Relaxed structures: Pm-3m YZn(100) on Fm-3m Pb(100)

1 cell of YZn(100) on 1 of Pb(100), with [001] along [011]; the film is strained by −1.2% and −1.2% in the plane and +1.2% along its normal. The learned potential PET-MAD placed the film on the substrate, for up to three pairs of terminations. DFT then relaxed up to 6 Å on each side of the interface, with the rest of the substrate held and the rest of the film rigid, and the same atoms of each slab alone.

The interface (5 Pb, 4 Y and 4 Zn atoms), relaxed in r2SCAN+rVV10:
13
Lattice="3.5091 0 0 0 3.5091 0 0 0 38.4" pbc="T T F"
Pb 3.507 3.505 6.878
Pb 1.749 1.749 9.248
Pb 0 0 11.811
Pb 1.741 1.821 14.237
Pb 0.04 3.156 16.883
Y 1.804 1.353 19.188
Zn 0.049 3.11 20.954
Y 1.803 1.356 22.718
Zn 0.048 3.111 24.475
Y 1.803 1.357 26.273
Zn 0.051 3.112 28.062
Y 1.801 1.352 29.869
Zn 0.049 3.107 31.516

The strained slab of Pm-3m YZn(100) alone (4 Y and 4 Zn atoms), relaxed in r2SCAN+rVV10:
8
Lattice="3.5091 0 0 0 3.5091 0 0 0 25.6" pbc="T T F"
Y 1.8 1.365 6.686
Zn 0.046 3.12 8.336
Y 1.801 1.367 10.156
Zn 0.046 3.122 11.93
Y 1.8 1.368 13.728
Zn 0.048 3.123 15.518
Y 1.799 1.363 17.324
Zn 0.047 3.119 18.971

The interface (5 Pb, 4 Y and 4 Zn atoms), relaxed in r2SCAN+rVV10:
13
Lattice="3.5091 0 0 0 3.5091 0 0 0 38.4" pbc="T T F"
Pb 3.507 3.505 7.148
Pb 1.749 1.749 9.518
Pb 0 0 12.081
Pb 1.747 1.766 14.504
Pb 3.489 0.038 17.081
Zn 1.734 1.795 18.882
Y 3.487 0.043 20.636
Zn 1.733 1.799 22.452
Y 3.487 0.046 24.194
Zn 1.732 1.8 25.992
Y 3.486 0.045 27.768
Zn 1.731 1.8 29.626
Y 3.484 0.04 31.289

The strained slab of Pm-3m YZn(100) alone (4 Y and 4 Zn atoms), relaxed in r2SCAN+rVV10:
8
Lattice="3.5091 0 0 0 3.5091 0 0 0 25.6" pbc="T T F"
Zn 1.733 1.804 6.52
Y 3.487 0.049 8.256
Zn 1.733 1.804 10.081
Y 3.487 0.049 11.874
Zn 1.733 1.803 13.672
Y 3.487 0.048 15.447
Zn 1.731 1.802 17.306
Y 3.485 0.043 18.969
